Relaxed crystal structures

ThZnGe2 (I4/mmm), relaxed in r2SCAN+rVV10:
{"group": "I4/mmm", "cell": {"a": 4.039, "c": 20.44}, "sites": [["Th", "4e", 0, 0, 0.1132], ["Zn", "4d", 0, 0.5, 0.25], ["Ge", "4c", 0, 0.5, 0], ["Ge", "4e", 0, 0, 0.3295]]}

BaMgBi2 (I4/mmm), relaxed in r2SCAN+rVV10:
{"group": "I4/mmm", "cell": {"a": 4.669, "c": 24.922}, "sites": [["Ba", "4e", 0, 0, 0.1122], ["Mg", "4d", 0, 0.5, 0.25], ["Bi", "4c", 0, 0.5, 0], ["Bi", "4e", 0, 0, 0.3228]]}
